Relaxed surfaces of Zr11C10O2 (P-3m1)

Miller indices refer to the conventional cell with roughly a = 3.3 Å, c = 30.3 Å. A slab's termination, or an adsorbate's site, needn't be the most stable one. Unless it was free, the lattice is the bulk crystal's, which may come from another functional.

A (0001) slab (10 C, 2 O and 11 Zr atoms), relaxed in PBEsol:
23
Lattice="3.3149 0 0 -1.6575 2.8708 0 0 0 43.7116" pbc="T T F"
O 0 1.914 7.458
Zr 1.657 0.957 8.358
C 0 0 9.744
Zr 0 1.914 11.094
C 1.657 0.957 12.436
Zr 0 0 13.791
C 0 1.914 15.131
Zr 1.657 0.957 16.48
C 0 0 17.822
Zr 0 1.914 19.168
C 1.657 0.957 20.511
Zr 0 0 21.856
C 0 1.914 23.2
Zr 1.657 0.957 24.544
C 0 0 25.89
Zr 0 1.914 27.232
C 1.657 0.957 28.581
Zr 0 0 29.921
C 0 1.914 31.275
Zr 1.657 0.957 32.618
C 0 0 33.968
Zr 0 1.914 35.354
O 1.657 0.957 36.254
